Relaxed structures from a DFT study of the ligand transfer F* + Hacac → acac* + HF, which hands acac to a top Zr atom (originally bonded to 5 F and 3 O) on fluorinated monoclinic ZrO2(-111), with 18.0 F per nm²

They can include metastable forms and reference structures, such as a clean host or a free molecule. Learned potentials proposed many of the starting structures, and made any amorphous part.

A slab (C5F47H7O50Zr36), relaxed in r2SCAN+rVV10 with the first 48 atoms held:
145
Lattice="11.9703 0 0 -4.9808 11.1149 0 0 0 27.5" pbc="T T F"
F 9.416 1.998 6.005
F 3.769 5.708 6.004
F -1.879 9.416 6
F 6.556 1.361 6.582
F 0.907 5.067 6.582
F 7.224 8.771 6.582
F 2.499 2.951 6.812
F 8.819 6.657 6.812
F 3.168 10.36 6.813
F -0.054 2.424 6.918
F 6.268 6.127 6.92
F 0.618 9.832 6.919
F 1.662 0.015 7.116
F 7.983 3.722 7.116
F 2.332 7.427 7.116
F 10.669 0.321 7.457
F 5.018 4.027 7.456
F -0.633 7.733 7.457
Zr 9.733 2.516 7.792
Zr 4.082 6.221 7.793
Zr -1.568 9.925 7.79
O 4.276 0.652 7.855
O -1.375 4.358 7.854
O 4.945 8.062 7.856
Zr 6.382 0.217 8.083
Zr 0.73 3.923 8.081
Zr 7.05 7.628 8.082
Zr 3.832 2.529 8.253
Zr -1.818 6.235 8.253
Zr 4.502 9.94 8.254
F 8.421 0.907 8.529
F 2.77 4.612 8.528
F -2.88 8.319 8.529
Zr 0.496 0.382 8.725
Zr 6.815 4.087 8.724
Zr 1.165 7.793 8.724
F 1.828 2.098 8.913
F 8.149 5.802 8.914
F 2.499 9.507 8.915
O 5.924 2.207 8.965
O 0.273 5.912 8.964
O 6.593 9.617 8.966
O -0.662 2.122 9.224
O 5.658 5.827 9.225
O 0.008 9.533 9.225
O 8.57 3.279 9.473
O 2.92 6.984 9.473
O -2.73 10.69 9.473
O 3.853 2.946 10.213
O -1.803 6.669 10.195
O 4.512 10.336 10.223
O 1.003 3.946 10.529
O 7.315 7.668 10.534
O 6.679 0.242 10.567
O 0.223 0.293 10.847
O 6.546 3.979 10.838
O 0.885 7.692 10.838
Zr -0.112 5.734 11.147
Zr 5.544 2.02 11.151
Zr 6.213 9.441 11.185
O 4.258 0.456 11.31
Zr -0.286 2.366 11.332
O -1.41 4.163 11.316
Zr 6.029 6.064 11.314
O 4.919 7.859 11.362
Zr 0.402 9.771 11.354
O 9.706 1.738 11.47
Zr 8.621 3.544 11.518
O 4.047 5.422 11.512
Zr 2.946 7.232 11.53
Zr -2.687 10.942 11.534
O -1.568 9.144 11.556
Zr 8.473 0.135 11.794
Zr 2.792 3.868 11.766
Zr -2.864 7.589 11.752
O 1.804 1.908 12.02
O 8.084 5.623 11.997
O 2.438 9.264 12.072
O 7.328 1.97 12.418
O 1.644 5.654 12.382
O -3.97 9.392 12.389
O -1.211 6.598 12.698
O 4.548 2.918 12.753
O 5.155 10.346 12.76
O -0.186 2.699 13.398
O 5.966 6.128 13.383
O 0.412 10.06 13.425
O 2.652 0.08 13.632
O 3.28 7.373 13.649
O 8.87 3.809 13.676
O 2.446 3.723 13.925
O -3.302 7.382 13.88
O 2.986 11.014 13.901
F 0.715 7.492 14.046
F 0.127 0.161 14.108
Zr 1.53 1.818 14.105
Zr 7.78 5.53 14.09
O 9.681 1.621 14.204
F 6.275 8.524 14.231
Zr 2.129 9.141 14.202
F 6.506 3.737 14.389
Zr 7.741 1.944 14.521
F -0.148 5.055 14.534
F 5.674 1.332 14.718
Zr 1.969 5.739 14.683
Zr -1.298 7.049 14.716
Zr 4.446 3.419 14.766
Zr -3.759 9.374 14.774
Zr 5.086 10.895 14.801
O -1.646 8.998 14.92
O 3.999 5.323 15.108
Zr 4.921 7.113 15.078
Zr -0.784 10.802 15.081
Zr -1.356 3.286 15.169
F 4.025 9.175 15.325
F 3.293 1.81 15.389
F 9.482 5.496 15.448
F 0.698 2.664 15.73
F 6.695 6.049 15.75
F 2.412 7.434 15.84
F 1.029 9.756 15.799
F -3.045 10.918 15.936
F 8.547 3.081 16.043
F 6.482 9.996 16.051
O 8.266 0.499 16.227
O 10.729 1.292 16.308
F -0.276 6.929 16.339
F 8.267 8.176 16.275
F 1.729 4.906 16.367
F 5.247 3.165 16.513
F -1.123 3.931 16.947
F 4.978 7.452 16.939
F 4.328 0.032 16.957
C 8.318 0.612 17.523
C 10.706 1.106 17.603
H 6.424 1.489 17.828
H 0.781 0.798 17.941
H 1.466 10.874 18.011
C 7.022 0.663 18.229
C 9.53 0.695 18.213
H 0.243 2.446 18.207
C -0.031 1.399 18.36
H 9.508 0.62 19.29
H 7.144 0.786 19.301
H -0.147 1.19 19.42
